Relaxed surfaces of Nb5Ga3Al18 (Cmmm)

Miller indices refer to the conventional cell with roughly a = 3.9 Å, b = 55.9 Å, c = 3.9 Å. A slab's termination, or an adsorbate's site, needn't be the most stable one. Unless it was free, the lattice is the bulk crystal's, which may come from another functional.

A (010) slab (18 Al, 3 Ga and 5 Nb atoms), relaxed in RPBE:
26
Lattice="3.9076 0 0 0 3.9025 0 0 0 40.7734" pbc="T T F"
Al 0 0 7.366
Al 1.954 1.951 7.44
Al 1.954 0 9.536
Al 0 1.951 9.536
Nb 0 0 11.666
Al 1.954 1.951 11.682
Al 1.954 0 13.838
Al 0 1.951 13.838
Ga 0 0 16.026
Nb 1.954 1.951 16.015
Al 1.954 0 18.206
Al 0 1.951 18.206
Nb 0 0 20.387
Ga 1.954 1.951 20.387
Al 1.954 0 22.568
Al 0 1.951 22.567
Ga 0 0 24.747
Nb 1.954 1.951 24.758
Al 1.954 0 26.935
Al 0 1.951 26.936
Nb 0 0 29.107
Al 1.954 1.951 29.091
Al 1.954 0 31.237
Al 0 1.951 31.237
Al 1.954 1.951 33.334
Al 0 0 33.408

A (010) slab with H added as an adsorbate (72 Al, 12 Ga, 1 H and 20 Nb atoms), relaxed in RPBE with the first 56 atoms held:
105
Lattice="-7.8152 0 0 -3.9076 -7.8049 0 0 0 40.7734" pbc="T T F"
Al -7.815 -3.902 6.116
Al -3.908 -3.902 6.116
Al -3.908 0 6.116
Al 0 0 6.116
Al -9.769 -5.854 6.19
Al -5.861 -5.854 6.19
Al -5.861 -1.951 6.19
Al -1.954 -1.951 6.19
Al -7.815 -5.854 8.286
Al -3.908 -5.854 8.286
Al -5.861 -3.902 8.286
Al -1.954 -3.902 8.286
Al -7.815 -1.951 8.286
Al -3.908 -1.951 8.286
Al -5.861 0 8.286
Al -1.954 0 8.286
Al -9.769 -5.854 10.432
Al -5.861 -5.854 10.432
Nb -7.815 -3.902 10.416
Nb -3.908 -3.902 10.416
Al -5.861 -1.951 10.432
Al -1.954 -1.951 10.432
Nb -3.908 0 10.416
Nb 0 0 10.416
Al -7.815 -5.854 12.588
Al -3.908 -5.854 12.588
Al -5.861 -3.902 12.588
Al -1.954 -3.902 12.588
Al -7.815 -1.951 12.588
Al -3.908 -1.951 12.588
Al -5.861 0 12.588
Al -1.954 0 12.588
Nb -9.769 -5.854 14.765
Nb -5.861 -5.854 14.765
Ga -7.815 -3.902 14.776
Ga -3.908 -3.902 14.776
Nb -5.861 -1.951 14.765
Nb -1.954 -1.951 14.765
Ga -3.908 0 14.776
Ga 0 0 14.776
Al -7.815 -5.854 16.956
Al -3.908 -5.854 16.956
Al -5.861 -3.902 16.956
Al -1.954 -3.902 16.956
Al -7.815 -1.951 16.956
Al -3.908 -1.951 16.956
Al -5.861 0 16.956
Al -1.954 0 16.956
Ga -9.769 -5.854 19.137
Ga -5.861 -5.854 19.137
Nb -7.815 -3.902 19.137
Nb -3.908 -3.902 19.137
Ga -5.861 -1.951 19.137
Ga -1.954 -1.951 19.137
Nb -3.908 0 19.137
Nb 0 0 19.137
Al -7.815 -5.853 21.318
Al -3.907 -5.854 21.319
Al -5.861 -3.903 21.319
Al -1.954 -3.903 21.319
Al -7.815 -1.951 21.319
Al -3.908 -1.951 21.318
Al -5.862 0 21.319
Al -1.954 0 21.32
Ga -7.815 -7.804 23.502
Nb -9.77 -5.854 23.51
Nb -5.86 -5.854 23.509
Ga -7.815 -3.903 23.501
Ga -3.908 -3.903 23.502
Nb -5.86 -1.951 23.507
Nb -1.955 -1.952 23.509
Ga 0 -0.002 23.504
Al -9.767 -7.804 25.693
Al -7.815 -5.854 25.69
Al -3.908 -5.855 25.693
Al -5.859 -3.903 25.687
Al -1.957 -3.901 25.688
Al -7.816 -1.952 25.684
Al -3.907 -1.949 25.69
Al -1.957 0.001 25.69
Nb -7.806 -3.903 27.836
Al -5.865 -1.951 27.839
Al -1.95 -1.952 27.85
Nb -3.912 -7.803 27.861
Al -9.773 -5.856 27.865
Al -5.866 -5.856 27.858
Nb -3.905 -3.898 27.879
Nb -3.913 -0.002 27.861
Al -3.911 -5.874 30.022
Al -7.817 -5.847 29.982
Al -9.741 -3.907 29.99
Al -5.881 -3.909 29.983
Al -7.822 -1.967 29.971
Al -3.919 -1.947 29.997
Al -5.901 -0.001 30.022
Al -1.954 -0.005 29.972
Al -9.79 -5.879 32.118
Al -5.9 -5.843 32.07
Al -5.911 -2.006 32.076
Al -1.941 -1.953 32.066
Al -7.895 -3.973 32.233
Al -3.901 -3.877 32.158
Al -3.905 -0.025 32.159
Al -0.032 -0.008 32.158
H -10.833 -6.891 33.293

A (010) slab with H added as an adsorbate (72 Al, 12 Ga, 1 H and 20 Nb atoms), relaxed in RPBE with the first 56 atoms held:
105
Lattice="-7.8152 0 0 -3.9076 -7.8049 0 0 0 40.7734" pbc="T T F"
Al -7.815 -3.902 6.116
Al -3.908 -3.902 6.116
Al -3.908 0 6.116
Al 0 0 6.116
Al -9.769 -5.854 6.19
Al -5.861 -5.854 6.19
Al -5.861 -1.951 6.19
Al -1.954 -1.951 6.19
Al -7.815 -5.854 8.286
Al -3.908 -5.854 8.286
Al -5.861 -3.902 8.286
Al -1.954 -3.902 8.286
Al -7.815 -1.951 8.286
Al -3.908 -1.951 8.286
Al -5.861 0 8.286
Al -1.954 0 8.286
Al -9.769 -5.854 10.432
Al -5.861 -5.854 10.432
Nb -7.815 -3.902 10.416
Nb -3.908 -3.902 10.416
Al -5.861 -1.951 10.432
Al -1.954 -1.951 10.432
Nb -3.908 0 10.416
Nb 0 0 10.416
Al -7.815 -5.854 12.588
Al -3.908 -5.854 12.588
Al -5.861 -3.902 12.588
Al -1.954 -3.902 12.588
Al -7.815 -1.951 12.588
Al -3.908 -1.951 12.588
Al -5.861 0 12.588
Al -1.954 0 12.588
Nb -9.769 -5.854 14.765
Nb -5.861 -5.854 14.765
Ga -7.815 -3.902 14.776
Ga -3.908 -3.902 14.776
Nb -5.861 -1.951 14.765
Nb -1.954 -1.951 14.765
Ga -3.908 0 14.776
Ga 0 0 14.776
Al -7.815 -5.854 16.956
Al -3.908 -5.854 16.956
Al -5.861 -3.902 16.956
Al -1.954 -3.902 16.956
Al -7.815 -1.951 16.956
Al -3.908 -1.951 16.956
Al -5.861 0 16.956
Al -1.954 0 16.956
Ga -9.769 -5.854 19.137
Ga -5.861 -5.854 19.137
Nb -7.815 -3.902 19.137
Nb -3.908 -3.902 19.137
Ga -5.861 -1.951 19.137
Ga -1.954 -1.951 19.137
Nb -3.908 0 19.137
Nb 0 0 19.137
Al -7.815 -5.853 21.318
Al -3.908 -5.854 21.318
Al -5.861 -3.902 21.319
Al -1.954 -3.902 21.319
Al -7.815 -1.951 21.318
Al -3.908 -1.952 21.318
Al -5.862 0 21.32
Al -1.953 0 21.32
Nb -9.771 -5.854 23.508
Nb -5.86 -5.854 23.508
Ga -7.815 -3.904 23.501
Ga -3.908 -3.901 23.501
Nb -5.863 -1.951 23.508
Nb -1.952 -1.951 23.508
Ga -3.908 0 23.5
Ga 0 0 23.507
Al -7.815 -5.852 25.687
Al -3.908 -5.854 25.69
Al -5.861 -3.902 25.686
Al -1.954 -3.902 25.686
Al -7.815 -1.951 25.69
Al -3.908 -1.953 25.687
Al -5.858 0 25.691
Al -1.958 0 25.691
Al -9.775 -5.858 27.848
Al -5.855 -5.858 27.848
Al -5.867 -1.947 27.848
Al -1.948 -1.947 27.848
Nb -3.908 0 27.846
Nb -7.815 -3.917 27.854
Nb -3.908 -3.887 27.854
Nb 0 0 27.884
Al -7.815 -5.87 29.976
Al -3.908 -5.866 30.018
Al -5.861 -3.902 29.98
Al -1.954 -3.902 29.98
Al -7.815 -1.939 30.018
Al -3.908 -1.935 29.976
Al -5.888 0 30.015
Al -1.927 0 30.015
Al -9.712 -5.818 32.059
Al -5.918 -5.818 32.059
Al -5.804 -1.987 32.059
Al -2.011 -1.987 32.059
Al -3.908 -3.96 32.195
Al -7.815 -3.845 32.195
Al -3.908 0 32.225
Al 0 0 32.287
H 0 0 33.91

A (010) slab with N added as an adsorbate (72 Al, 12 Ga, 1 N and 20 Nb atoms), relaxed in RPBE with the first 56 atoms held:
105
Lattice="-7.8152 0 0 -3.9076 -7.8049 0 0 0 40.7734" pbc="T T F"
Al -7.815 -3.902 6.116
Al -3.908 -3.902 6.116
Al -3.908 0 6.116
Al 0 0 6.116
Al -9.769 -5.854 6.19
Al -5.861 -5.854 6.19
Al -5.861 -1.951 6.19
Al -1.954 -1.951 6.19
Al -7.815 -5.854 8.286
Al -3.908 -5.854 8.286
Al -5.861 -3.902 8.286
Al -1.954 -3.902 8.286
Al -7.815 -1.951 8.286
Al -3.908 -1.951 8.286
Al -5.861 0 8.286
Al -1.954 0 8.286
Al -9.769 -5.854 10.432
Al -5.861 -5.854 10.432
Nb -7.815 -3.902 10.416
Nb -3.908 -3.902 10.416
Al -5.861 -1.951 10.432
Al -1.954 -1.951 10.432
Nb -3.908 0 10.416
Nb 0 0 10.416
Al -7.815 -5.854 12.588
Al -3.908 -5.854 12.588
Al -5.861 -3.902 12.588
Al -1.954 -3.902 12.588
Al -7.815 -1.951 12.588
Al -3.908 -1.951 12.588
Al -5.861 0 12.588
Al -1.954 0 12.588
Nb -9.769 -5.854 14.765
Nb -5.861 -5.854 14.765
Ga -7.815 -3.902 14.776
Ga -3.908 -3.902 14.776
Nb -5.861 -1.951 14.765
Nb -1.954 -1.951 14.765
Ga -3.908 0 14.776
Ga 0 0 14.776
Al -7.815 -5.854 16.956
Al -3.908 -5.854 16.956
Al -5.861 -3.902 16.956
Al -1.954 -3.902 16.956
Al -7.815 -1.951 16.956
Al -3.908 -1.951 16.956
Al -5.861 0 16.956
Al -1.954 0 16.956
Ga -9.769 -5.854 19.137
Ga -5.861 -5.854 19.137
Nb -7.815 -3.902 19.137
Nb -3.908 -3.902 19.137
Ga -5.861 -1.951 19.137
Ga -1.954 -1.951 19.137
Nb -3.908 0 19.137
Nb 0 0 19.137
Al -5.861 -7.804 21.32
Al -7.816 -5.854 21.318
Al -3.907 -5.854 21.318
Al -5.861 -3.903 21.32
Al -1.954 -3.903 21.319
Al -7.815 -1.951 21.319
Al -3.907 -1.951 21.319
Al -5.861 0 21.32
Ga -7.814 -7.804 23.502
Ga -3.908 -7.804 23.502
Nb -9.769 -5.854 23.509
Nb -5.861 -5.856 23.504
Ga -7.814 -3.902 23.499
Ga -3.908 -3.902 23.499
Nb -1.954 -1.951 23.512
Nb -5.861 -1.947 23.512
Al -9.769 -7.802 25.695
Al -7.81 -5.852 25.689
Al -3.912 -5.851 25.689
Al -9.769 -3.905 25.689
Al -5.861 -3.901 25.69
Al -7.812 -1.952 25.69
Al -3.91 -1.952 25.691
Al -1.953 -0.001 25.694
Al -9.768 -5.861 27.861
Al -5.861 -5.845 27.873
Nb -7.8 -3.904 27.851
Nb -3.922 -3.902 27.855
Al -1.954 -1.965 27.867
Al -5.86 -1.944 27.894
Nb -3.9 -0.003 27.876
Nb -0.006 -0.001 27.874
Al -7.844 -1.956 29.937
Al -5.86 -7.78 30.006
Al -7.831 -5.843 29.972
Al -3.891 -5.84 29.973
Al -9.767 -3.935 29.956
Al -3.878 -1.956 29.952
Al -5.861 -0.014 30.044
Al -5.863 -3.848 30.101
Al -1.93 -1.953 32.013
Al -5.859 -5.854 32.107
Al -11.124 -7.133 32.447
Al -8.415 -7.131 32.448
Al -8.42 -4.495 32.435
Al -3.292 -4.493 32.435
Al -7.129 -2.084 32.531
Al -4.524 -2.066 32.574
N -9.767 -5.802 33.097

A (010) slab with N added as an adsorbate (72 Al, 12 Ga, 1 N and 20 Nb atoms), relaxed in RPBE with the first 56 atoms held:
105
Lattice="-7.8152 0 0 -3.9076 -7.8049 0 0 0 40.7734" pbc="T T F"
Al -7.815 -3.902 6.116
Al -3.908 -3.902 6.116
Al -3.908 0 6.116
Al 0 0 6.116
Al -9.769 -5.854 6.19
Al -5.861 -5.854 6.19
Al -5.861 -1.951 6.19
Al -1.954 -1.951 6.19
Al -7.815 -5.854 8.286
Al -3.908 -5.854 8.286
Al -5.861 -3.902 8.286
Al -1.954 -3.902 8.286
Al -7.815 -1.951 8.286
Al -3.908 -1.951 8.286
Al -5.861 0 8.286
Al -1.954 0 8.286
Al -9.769 -5.854 10.432
Al -5.861 -5.854 10.432
Nb -7.815 -3.902 10.416
Nb -3.908 -3.902 10.416
Al -5.861 -1.951 10.432
Al -1.954 -1.951 10.432
Nb -3.908 0 10.416
Nb 0 0 10.416
Al -7.815 -5.854 12.588
Al -3.908 -5.854 12.588
Al -5.861 -3.902 12.588
Al -1.954 -3.902 12.588
Al -7.815 -1.951 12.588
Al -3.908 -1.951 12.588
Al -5.861 0 12.588
Al -1.954 0 12.588
Nb -9.769 -5.854 14.765
Nb -5.861 -5.854 14.765
Ga -7.815 -3.902 14.776
Ga -3.908 -3.902 14.776
Nb -5.861 -1.951 14.765
Nb -1.954 -1.951 14.765
Ga -3.908 0 14.776
Ga 0 0 14.776
Al -7.815 -5.854 16.956
Al -3.908 -5.854 16.956
Al -5.861 -3.902 16.956
Al -1.954 -3.902 16.956
Al -7.815 -1.951 16.956
Al -3.908 -1.951 16.956
Al -5.861 0 16.956
Al -1.954 0 16.956
Ga -9.769 -5.854 19.137
Ga -5.861 -5.854 19.137
Nb -7.815 -3.902 19.137
Nb -3.908 -3.902 19.137
Ga -5.861 -1.951 19.137
Ga -1.954 -1.951 19.137
Nb -3.908 0 19.137
Nb 0 0 19.137
Al -7.816 -5.854 21.317
Al -3.907 -5.854 21.317
Al -5.861 -3.903 21.319
Al -1.954 -3.903 21.319
Al -7.815 -1.952 21.317
Al -3.907 -1.951 21.317
Al -5.861 -0.001 21.319
Al -1.954 0.001 21.319
Nb -9.77 -5.852 23.512
Nb -5.861 -5.853 23.51
Ga -7.814 -3.902 23.499
Ga -3.909 -3.903 23.5
Nb -5.86 -1.952 23.51
Nb -1.955 -1.954 23.51
Ga -3.907 0 23.499
Ga 0 0 23.499
Al -9.768 -7.802 25.687
Al -7.811 -5.856 25.692
Al -3.913 -5.856 25.692
Al -9.768 -3.905 25.691
Al -5.864 -3.902 25.694
Al -3.911 -1.952 25.692
Al -7.813 -1.95 25.692
Al -1.953 -0.006 25.684
Al -5.868 -5.864 27.855
Al -9.764 -5.843 27.869
Nb -7.808 -3.898 27.875
Nb -3.92 -3.907 27.881
Al -1.947 -1.967 27.851
Al -5.869 -1.942 27.879
Nb -7.814 -0.013 27.856
Nb -3.907 -0.001 27.852
Al -5.887 -3.907 29.94
Al -1.954 -0.001 29.901
Al -9.759 -7.744 29.98
Al -3.887 -5.871 29.989
Al -1.944 -3.881 30.021
Al -3.913 -1.912 29.978
Al -7.826 -5.818 30.062
Al -7.804 -1.939 30.08
Al -4.141 -3.841 32.089
Al -2.026 -1.669 32.145
Al -5.744 -1.618 32.07
Al -5.715 -6.349 32.151
Al -11.002 -6.958 32.548
Al -6.874 -3.925 32.496
Al -8.267 -7.06 32.575
Al -9.421 -4.387 32.776
N -9.619 -6.105 33.435

A (010) slab with N added as an adsorbate (72 Al, 12 Ga, 1 N and 20 Nb atoms), relaxed in RPBE with the first 56 atoms held:
105
Lattice="-7.8152 0 0 -3.9076 -7.8049 0 0 0 40.7734" pbc="T T F"
Al -7.815 -3.902 6.116
Al -3.908 -3.902 6.116
Al -3.908 0 6.116
Al 0 0 6.116
Al -9.769 -5.854 6.19
Al -5.861 -5.854 6.19
Al -5.861 -1.951 6.19
Al -1.954 -1.951 6.19
Al -7.815 -5.854 8.286
Al -3.908 -5.854 8.286
Al -5.861 -3.902 8.286
Al -1.954 -3.902 8.286
Al -7.815 -1.951 8.286
Al -3.908 -1.951 8.286
Al -5.861 0 8.286
Al -1.954 0 8.286
Al -9.769 -5.854 10.432
Al -5.861 -5.854 10.432
Nb -7.815 -3.902 10.416
Nb -3.908 -3.902 10.416
Al -5.861 -1.951 10.432
Al -1.954 -1.951 10.432
Nb -3.908 0 10.416
Nb 0 0 10.416
Al -7.815 -5.854 12.588
Al -3.908 -5.854 12.588
Al -5.861 -3.902 12.588
Al -1.954 -3.902 12.588
Al -7.815 -1.951 12.588
Al -3.908 -1.951 12.588
Al -5.861 0 12.588
Al -1.954 0 12.588
Nb -9.769 -5.854 14.765
Nb -5.861 -5.854 14.765
Ga -7.815 -3.902 14.776
Ga -3.908 -3.902 14.776
Nb -5.861 -1.951 14.765
Nb -1.954 -1.951 14.765
Ga -3.908 0 14.776
Ga 0 0 14.776
Al -7.815 -5.854 16.956
Al -3.908 -5.854 16.956
Al -5.861 -3.902 16.956
Al -1.954 -3.902 16.956
Al -7.815 -1.951 16.956
Al -3.908 -1.951 16.956
Al -5.861 0 16.956
Al -1.954 0 16.956
Ga -9.769 -5.854 19.137
Ga -5.861 -5.854 19.137
Nb -7.815 -3.902 19.137
Nb -3.908 -3.902 19.137
Ga -5.861 -1.951 19.137
Ga -1.954 -1.951 19.137
Nb -3.908 0 19.137
Nb 0 0 19.137
Al -7.815 -5.854 21.317
Al -3.908 -5.854 21.317
Al -5.861 -3.903 21.318
Al -1.954 -3.903 21.318
Al -7.815 -1.952 21.318
Al -3.908 -1.95 21.318
Al -5.862 0 21.318
Al -1.953 0 21.318
Nb -9.772 -5.854 23.511
Nb -5.859 -5.854 23.511
Ga -7.815 -3.903 23.496
Ga -3.908 -3.902 23.495
Nb -5.861 -1.951 23.511
Nb -1.954 -1.951 23.511
Ga -3.908 0 23.496
Ga 0 -0.001 23.495
Al -7.815 -5.854 25.685
Al -3.908 -5.854 25.688
Al -5.859 -3.901 25.687
Al -1.956 -3.901 25.687
Al -7.815 -1.952 25.689
Al -3.908 -1.95 25.689
Al -5.863 -0.001 25.687
Al -1.952 -0.001 25.687
Al -9.763 -5.854 27.849
Al -5.868 -5.854 27.849
Nb -7.815 -3.899 27.839
Al -5.861 -1.951 27.846
Al -1.954 -1.951 27.846
Nb -3.908 -0.004 27.839
Nb -3.908 -7.802 27.893
Nb -3.908 -3.905 27.893
Al -7.815 -5.854 29.939
Al -3.908 -5.854 29.963
Al -9.723 -3.903 29.979
Al -5.907 -3.903 29.979
Al -7.815 -1.979 30.006
Al -3.908 -1.924 30.006
Al -5.816 0 29.979
Al -1.999 0 29.979
Al -9.669 -5.854 32.047
Al -5.961 -5.854 32.047
N -3.908 -5.854 32.061
Al -3.908 -3.85 32.141
Al -5.861 -1.951 32.135
Al -1.954 -1.951 32.135
Al -7.815 -0.052 32.141
Al -7.815 -7.768 32.385
Al -7.815 -3.939 32.385

A (010) slab (72 Al, 12 Ga and 20 Nb atoms), relaxed in RPBE with the first 56 atoms held:
104
Lattice="-7.8152 0 0 -3.9076 -7.8049 0 0 0 40.7734" pbc="T T F"
Al -7.815 -3.902 6.116
Al -3.908 -3.902 6.116
Al -3.908 0 6.116
Al 0 0 6.116
Al -9.769 -5.854 6.19
Al -5.861 -5.854 6.19
Al -5.861 -1.951 6.19
Al -1.954 -1.951 6.19
Al -7.815 -5.854 8.286
Al -3.908 -5.854 8.286
Al -5.861 -3.902 8.286
Al -1.954 -3.902 8.286
Al -7.815 -1.951 8.286
Al -3.908 -1.951 8.286
Al -5.861 0 8.286
Al -1.954 0 8.286
Al -9.769 -5.854 10.432
Al -5.861 -5.854 10.432
Nb -7.815 -3.902 10.416
Nb -3.908 -3.902 10.416
Al -5.861 -1.951 10.432
Al -1.954 -1.951 10.432
Nb -3.908 0 10.416
Nb 0 0 10.416
Al -7.815 -5.854 12.588
Al -3.908 -5.854 12.588
Al -5.861 -3.902 12.588
Al -1.954 -3.902 12.588
Al -7.815 -1.951 12.588
Al -3.908 -1.951 12.588
Al -5.861 0 12.588
Al -1.954 0 12.588
Nb -9.769 -5.854 14.765
Nb -5.861 -5.854 14.765
Ga -7.815 -3.902 14.776
Ga -3.908 -3.902 14.776
Nb -5.861 -1.951 14.765
Nb -1.954 -1.951 14.765
Ga -3.908 0 14.776
Ga 0 0 14.776
Al -7.815 -5.854 16.956
Al -3.908 -5.854 16.956
Al -5.861 -3.902 16.956
Al -1.954 -3.902 16.956
Al -7.815 -1.951 16.956
Al -3.908 -1.951 16.956
Al -5.861 0 16.956
Al -1.954 0 16.956
Ga -9.769 -5.854 19.137
Ga -5.861 -5.854 19.137
Nb -7.815 -3.902 19.137
Nb -3.908 -3.902 19.137
Ga -5.861 -1.951 19.137
Ga -1.954 -1.951 19.137
Nb -3.908 0 19.137
Nb 0 0 19.137
Al -7.815 -5.855 21.319
Al -3.908 -5.855 21.319
Al -5.862 -3.904 21.32
Al -1.954 -3.904 21.32
Al -7.816 -1.953 21.319
Al -3.908 -1.953 21.319
Al -5.862 -0.001 21.321
Al -1.954 -0.001 21.32
Nb -9.77 -5.859 23.511
Nb -5.861 -5.858 23.509
Ga -7.816 -3.906 23.502
Ga -3.908 -3.905 23.502
Nb -5.862 -1.952 23.51
Nb -1.954 -1.953 23.509
Ga -3.907 -0.003 23.503
Ga -0.001 -0.003 23.504
Al -7.816 -5.859 25.693
Al -3.908 -5.86 25.692
Al -9.769 -3.91 25.691
Al -5.862 -3.904 25.691
Al -7.816 -1.954 25.691
Al -3.908 -1.954 25.692
Al -5.862 -0.004 25.697
Al -1.955 -0.004 25.699
Al -9.769 -5.867 27.888
Al -5.863 -5.845 27.873
Nb -7.817 -3.907 27.851
Nb -3.908 -3.91 27.856
Al -1.955 -1.971 27.87
Al -5.862 -1.949 27.885
Nb -3.897 -0.005 27.873
Nb -0.011 -0.006 27.874
Al -7.807 -5.831 29.954
Al -3.919 -5.833 29.958
Al -9.771 -3.967 30.029
Al -5.864 -3.851 30.032
Al -7.826 -1.986 29.954
Al -3.899 -1.984 29.958
Al -5.863 -0.005 30.019
Al -1.953 -0.005 30.054
Al -11.631 -7.798 32.146
Al -5.861 -5.73 32.135
Al -1.944 -2.081 32.117
Al -4.007 0 32.139
Al -8.461 -5.061 32.513
Al -3.248 -5.089 32.526
Al -7.147 -2.695 32.524
Al -4.546 -2.717 32.53
